Relaxed structures: P63/mmc ZrNi3(10-10) on I4/mmm XeF2(101)

3 cells of ZrNi3(10-10) on 4 of XeF2(101), with [0001] along [010]; the film is strained by +3.4% and −3.5% in the plane and +0.4% along its normal. The learned potential PET-MAD placed the film on the substrate, for up to three pairs of terminations. DFT then relaxed up to 6 Å on each side of the interface, with the rest of the substrate held and the rest of the film rigid, and the same atoms of each slab alone.

The interface (48 F, 54 Ni, 24 Xe and 18 Zr atoms), relaxed in r2SCAN+rVV10:
144
Lattice="4.1127 0 0 0 16.2856 0 0 0 50.4" pbc="T T F"
F 2.031 3.409 7.693
F 4.088 7.48 7.693
F 2.031 11.552 7.693
F 4.088 15.623 7.693
Xe 2.036 1.685 8.75
Xe 4.092 5.757 8.75
Xe 2.036 9.828 8.75
Xe 4.092 13.899 8.75
F 4.098 4.013 9.792
F 2.041 8.084 9.792
F 4.098 12.156 9.792
F 2.041 16.227 9.792
F 4.107 1.534 11.308
F 2.05 5.605 11.308
F 4.107 9.677 11.308
F 2.05 13.748 11.308
Xe 2.052 3.882 12.379
Xe 4.108 7.954 12.379
Xe 2.052 12.025 12.379
Xe 4.108 16.097 12.379
F 2.056 2.16 13.443
F 0 6.231 13.443
F 2.056 10.303 13.443
F 0 14.374 13.443
F 0 3.657 14.95
F 2.056 7.728 14.95
F 0 11.8 14.95
F 2.056 15.871 14.95
Xe 0 1.911 15.971
Xe 2.056 5.983 15.971
Xe 0 10.054 15.971
Xe 2.056 14.126 15.971
F 0 0.166 16.993
F 2.056 4.237 16.993
F 0 8.309 16.993
F 2.056 12.38 16.993
F 2.056 1.663 18.499
F 0 5.734 18.499
F 2.056 9.806 18.499
F 0 13.877 18.499
Xe 0 3.989 19.521
Xe 2.056 8.06 19.521
Xe 0 12.131 19.521
Xe 2.056 16.203 19.521
F 0 2.243 20.543
F 2.056 6.314 20.543
F 0 10.386 20.543
F 2.056 14.457 20.543
F 2.056 3.74 22.049
F 0 7.811 22.049
F 2.056 11.883 22.049
F 0 15.954 22.049
Xe 0.011 6.069 23.04
Xe 2.05 2.004 23.089
Xe 2.058 10.14 23.086
Xe 0.004 14.214 23.052
F 0.013 4.285 23.978
F 0.017 12.447 24.008
F 2.048 0.281 24.115
F 2.062 8.405 24.083
F 3.469 5.835 26.258
Xe 2.119 4.363 26.415
F 0.905 10.977 26.376
F 3.361 14.156 26.374
F 0.773 2.873 26.486
Xe 2.129 12.553 26.454
Xe 1.413 8.027 27.623
Xe 1.296 0.036 27.828
F 3.436 10.44 28.715
F 3.544 2.791 29.223
F 3.554 5.82 29.213
F 3.56 13.687 29.211
Zr 3.571 9.851 30.54
Zr 3.581 4.323 30.59
Zr 3.6 15.165 30.625
Ni 3.583 7.082 30.839
Ni 3.586 1.601 30.866
Ni 3.583 12.518 30.912
Ni 1.536 0.384 31.507
Ni 1.527 8.313 31.48
Ni 1.524 11.27 31.526
Ni 1.528 2.864 31.562
Ni 1.528 5.82 31.551
Ni 1.531 13.757 31.58
Ni 3.591 0.406 32.895
Ni 3.587 2.89 32.942
Ni 3.586 5.808 32.925
Ni 3.586 8.294 32.868
Ni 3.584 11.265 32.899
Ni 3.588 13.782 32.952
Ni 1.53 7.072 33.635
Zr 1.529 9.777 33.633
Ni 1.532 1.638 33.652
Zr 1.531 4.354 33.666
Ni 1.53 12.5 33.662
Zr 1.533 15.231 33.669
Zr 3.588 1.638 35.264
Ni 3.587 4.356 35.343
Zr 3.587 7.075 35.252
Ni 3.587 9.784 35.318
Zr 3.587 12.493 35.267
Ni 3.588 15.214 35.34
Ni 1.531 0.157 36.041
Ni 1.532 3.126 36.042
Ni 1.531 5.585 36.041
Ni 1.532 8.555 36.042
Ni 1.531 11.014 36.041
Ni 1.532 13.983 36.042
Ni 3.588 0.156 37.461
Ni 3.587 3.126 37.459
Ni 3.588 5.585 37.461
Ni 3.587 8.555 37.459
Ni 3.588 11.014 37.461
Ni 3.587 13.983 37.459
Zr 1.532 1.642 38.226
Ni 1.532 4.356 38.166
Zr 1.532 7.07 38.226
Ni 1.532 9.785 38.166
Zr 1.532 12.499 38.226
Ni 1.532 15.213 38.166
Zr 3.589 4.357 39.843
Zr 3.589 9.785 39.843
Zr 3.589 15.214 39.843
Ni 3.588 1.642 39.867
Ni 3.588 7.071 39.867
Ni 3.588 12.499 39.867
Ni 1.533 0.39 40.579
Ni 1.533 2.896 40.578
Ni 1.533 5.819 40.579
Ni 1.533 8.324 40.578
Ni 1.533 11.247 40.579
Ni 1.533 13.753 40.578
Ni 3.589 0.432 42.032
Ni 3.589 2.852 42.032
Ni 3.589 5.861 42.032
Ni 3.589 8.281 42.032
Ni 3.589 11.289 42.032
Ni 3.589 13.709 42.032
Ni 1.532 1.642 42.618
Ni 1.532 7.071 42.618
Ni 1.532 12.499 42.618
Zr 1.534 4.357 42.725
Zr 1.534 9.786 42.725
Zr 1.534 15.214 42.725

The strained slab of P63/mmc ZrNi3(10-10) alone (54 Ni and 18 Zr atoms), relaxed in r2SCAN+rVV10:
72
Lattice="4.1127 0 0 0 16.2856 0 0 0 25.6" pbc="T T F"
Zr 3.597 4.337 6.81
Zr 3.597 9.767 6.81
Zr 3.597 15.194 6.81
Ni 3.597 1.624 6.977
Ni 3.597 7.053 6.977
Ni 3.597 12.482 6.977
Ni 1.541 0.4 7.518
Ni 1.541 2.847 7.518
Ni 1.541 5.829 7.518
Ni 1.541 8.276 7.518
Ni 1.541 11.258 7.518
Ni 1.541 13.704 7.519
Ni 3.597 0.357 8.991
Ni 3.597 2.89 8.992
Ni 3.597 5.786 8.991
Ni 3.597 8.319 8.992
Ni 3.597 11.214 8.992
Ni 3.597 13.747 8.992
Ni 1.54 1.624 9.685
Zr 1.54 4.338 9.707
Ni 1.54 7.052 9.685
Zr 1.54 9.767 9.707
Ni 1.54 12.481 9.685
Zr 1.54 15.195 9.707
Zr 3.597 1.622 11.319
Zr 3.597 7.051 11.319
Zr 3.597 12.479 11.319
Ni 3.597 4.337 11.39
Ni 3.597 9.765 11.39
Ni 3.597 15.194 11.39
Ni 1.54 0.137 12.092
Ni 1.54 3.107 12.092
Ni 1.54 5.566 12.092
Ni 1.54 8.535 12.092
Ni 1.54 10.994 12.092
Ni 1.54 13.964 12.092
Ni 3.597 0.137 13.511
Ni 3.596 3.107 13.509
Ni 3.597 5.566 13.511
Ni 3.596 8.536 13.509
Ni 3.597 10.994 13.511
Ni 3.596 13.964 13.509
Ni 1.541 4.337 14.217
Ni 1.541 9.765 14.217
Ni 1.541 15.194 14.217
Zr 1.541 1.622 14.277
Zr 1.541 7.051 14.277
Zr 1.541 12.479 14.277
Ni 3.598 1.623 15.917
Zr 3.598 4.338 15.893
Ni 3.598 7.052 15.917
Zr 3.598 9.766 15.893
Ni 3.598 12.48 15.917
Zr 3.598 15.195 15.893
Ni 1.542 0.371 16.629
Ni 1.542 2.876 16.628
Ni 1.542 5.799 16.629
Ni 1.542 8.305 16.628
Ni 1.542 11.228 16.629
Ni 1.542 13.733 16.628
Ni 3.598 0.413 18.082
Ni 3.598 2.833 18.082
Ni 3.598 5.841 18.082
Ni 3.598 8.262 18.082
Ni 3.598 11.27 18.082
Ni 3.598 13.69 18.082
Ni 1.541 1.623 18.669
Ni 1.541 7.051 18.669
Ni 1.541 12.48 18.669
Zr 1.543 4.338 18.775
Zr 1.543 9.766 18.775
Zr 1.543 15.195 18.775

The interface (48 F, 54 Ni, 24 Xe and 18 Zr atoms), relaxed in r2SCAN+rVV10:
144
Lattice="4.1127 0 0 0 16.2856 0 0 0 48" pbc="T T F"
F 2.031 3.409 6.712
F 4.088 7.48 6.712
F 2.031 11.552 6.712
F 4.088 15.623 6.712
Xe 2.036 1.685 7.769
Xe 4.092 5.757 7.769
Xe 2.036 9.828 7.769
Xe 4.092 13.899 7.769
F 4.098 4.013 8.811
F 2.041 8.084 8.811
F 4.098 12.156 8.811
F 2.041 16.227 8.811
F 4.107 1.534 10.327
F 2.05 5.605 10.327
F 4.107 9.677 10.327
F 2.05 13.748 10.327
Xe 2.052 3.882 11.399
Xe 4.108 7.954 11.399
Xe 2.052 12.025 11.399
Xe 4.108 16.097 11.399
F 2.056 2.16 12.463
F 0 6.231 12.463
F 2.056 10.303 12.463
F 0 14.374 12.463
F 0 3.657 13.969
F 2.056 7.728 13.969
F 0 11.8 13.969
F 2.056 15.871 13.969
Xe 0 1.911 14.991
Xe 2.056 5.983 14.991
Xe 0 10.054 14.991
Xe 2.056 14.126 14.991
F 0 0.166 16.012
F 2.056 4.237 16.012
F 0 8.309 16.012
F 2.056 12.38 16.012
F 2.056 1.663 17.519
F 0 5.734 17.519
F 2.056 9.806 17.519
F 0 13.877 17.519
Xe 0 3.989 18.54
Xe 2.056 8.06 18.54
Xe 0 12.131 18.54
Xe 2.056 16.203 18.54
F 0 2.243 19.562
F 2.056 6.314 19.562
F 0 10.386 19.562
F 2.056 14.457 19.562
F 2.056 3.74 21.068
F 0 7.811 21.068
F 2.056 11.883 21.068
F 0 15.954 21.068
Xe 2.043 1.998 22.098
Xe 4.094 6.066 22.058
Xe 2.047 10.14 22.1
Xe 0 14.206 22.054
F 4.073 4.296 23.029
F 4.111 12.428 23.003
F 2.029 0.263 23.117
F 2.03 8.416 23.135
F 3.277 6.129 25.206
F 3.322 10.884 25.312
F 0.782 13.995 25.334
Xe 1.993 4.587 25.44
Xe 2.059 12.446 25.396
F 0.718 3.054 25.633
Xe 2.519 0.363 26.473
Xe 1.317 8.347 26.66
F 3.173 3.332 28.033
F 3.211 10.668 28.042
F 0.45 14.454 28.051
F 3.387 5.901 28.27
Ni 1.739 2.841 29.231
Ni 1.76 11.344 29.225
Ni 1.89 13.796 29.235
Ni 1.904 0.41 29.303
Ni 1.714 8.453 29.321
Ni 1.733 5.929 29.375
Zr 3.821 4.347 29.749
Zr 3.809 9.904 29.88
Zr 3.954 15.255 29.87
Ni 3.942 1.612 29.983
Ni 3.805 7.194 29.971
Ni 3.879 12.569 29.996
Ni 1.798 4.416 31.503
Zr 1.819 1.694 31.553
Zr 1.779 7.133 31.589
Ni 1.797 9.836 31.561
Zr 1.818 12.558 31.551
Ni 1.84 15.268 31.567
Ni 3.879 0.194 32.313
Ni 3.862 3.208 32.283
Ni 3.854 5.607 32.278
Ni 3.854 8.62 32.285
Ni 3.863 11.055 32.304
Ni 3.882 14.05 32.301
Ni 1.817 0.201 33.727
Ni 1.809 3.195 33.704
Ni 1.807 5.621 33.707
Ni 1.806 8.622 33.725
Ni 1.809 11.06 33.718
Ni 1.817 14.043 33.721
Ni 3.868 4.408 34.415
Ni 3.868 9.836 34.415
Ni 3.868 15.265 34.415
Zr 3.867 1.694 34.498
Zr 3.867 7.123 34.498
Zr 3.867 12.551 34.498
Ni 1.811 1.694 36.147
Zr 1.811 4.408 36.064
Ni 1.811 7.122 36.147
Zr 1.811 9.837 36.064
Ni 1.811 12.551 36.147
Zr 1.811 15.265 36.064
Ni 3.867 0.465 36.852
Ni 3.867 2.924 36.851
Ni 3.867 5.893 36.852
Ni 3.867 8.353 36.851
Ni 3.867 11.322 36.852
Ni 3.867 13.781 36.851
Ni 1.811 0.475 38.262
Ni 1.811 2.913 38.263
Ni 1.811 5.904 38.262
Ni 1.811 8.341 38.263
Ni 1.811 11.332 38.262
Ni 1.811 13.77 38.263
Ni 3.868 1.694 38.974
Ni 3.868 7.122 38.974
Ni 3.868 12.551 38.974
Zr 3.867 4.408 39.083
Zr 3.867 9.837 39.083
Zr 3.867 15.265 39.083
Zr 1.813 1.694 40.608
Zr 1.813 7.123 40.608
Zr 1.813 12.551 40.608
Ni 1.81 4.408 40.725
Ni 1.81 9.836 40.725
Ni 1.81 15.265 40.725
Ni 3.868 0.214 41.308
Ni 3.867 3.171 41.307
Ni 3.868 5.642 41.308
Ni 3.867 8.6 41.307
Ni 3.868 11.071 41.308
Ni 3.867 14.028 41.307

The strained slab of P63/mmc ZrNi3(10-10) alone (54 Ni and 18 Zr atoms), relaxed in r2SCAN+rVV10:
72
Lattice="4.1127 0 0 0 16.2856 0 0 0 25.6" pbc="T T F"
Ni 1.802 0.451 6.739
Ni 1.802 2.929 6.739
Ni 1.802 5.88 6.739
Ni 1.802 8.358 6.739
Ni 1.802 11.308 6.739
Ni 1.802 13.786 6.739
Ni 3.859 1.69 7.271
Ni 3.859 7.119 7.271
Ni 3.859 12.547 7.271
Zr 3.859 4.404 7.496
Zr 3.858 9.832 7.496
Zr 3.858 15.261 7.496
Zr 1.802 1.689 8.97
Zr 1.802 7.118 8.97
Zr 1.802 12.546 8.97
Ni 1.802 4.404 9.102
Ni 1.802 9.832 9.103
Ni 1.802 15.261 9.102
Ni 3.859 0.204 9.829
Ni 3.859 3.175 9.829
Ni 3.859 5.632 9.829
Ni 3.859 8.603 9.829
Ni 3.859 11.061 9.829
Ni 3.859 14.032 9.829
Ni 1.802 0.208 11.228
Ni 1.802 3.17 11.228
Ni 1.802 5.637 11.228
Ni 1.802 8.598 11.228
Ni 1.802 11.066 11.228
Ni 1.802 14.027 11.228
Ni 3.859 4.403 11.933
Ni 3.859 9.832 11.933
Ni 3.859 15.26 11.933
Zr 3.858 1.689 12.016
Zr 3.858 7.118 12.016
Zr 3.858 12.546 12.016
Zr 1.802 4.403 13.582
Zr 1.802 9.832 13.582
Zr 1.802 15.26 13.582
Ni 1.802 1.689 13.666
Ni 1.802 7.117 13.666
Ni 1.802 12.546 13.666
Ni 3.858 0.46 14.37
Ni 3.858 2.92 14.369
Ni 3.858 5.888 14.37
Ni 3.858 8.348 14.369
Ni 3.858 11.317 14.37
Ni 3.858 13.777 14.369
Ni 1.802 0.47 15.78
Ni 1.802 2.908 15.781
Ni 1.802 5.899 15.78
Ni 1.802 8.336 15.781
Ni 1.802 11.327 15.78
Ni 1.802 13.765 15.781
Ni 3.859 1.689 16.493
Ni 3.859 7.118 16.493
Ni 3.859 12.546 16.493
Zr 3.858 4.403 16.601
Zr 3.858 9.832 16.601
Zr 3.858 15.26 16.601
Zr 1.804 1.689 18.126
Zr 1.804 7.118 18.126
Zr 1.804 12.546 18.126
Ni 1.802 4.403 18.243
Ni 1.802 9.832 18.243
Ni 1.802 15.26 18.243
Ni 3.859 0.209 18.826
Ni 3.858 3.166 18.825
Ni 3.859 5.637 18.826
Ni 3.858 8.595 18.825
Ni 3.859 11.066 18.826
Ni 3.858 14.023 18.825
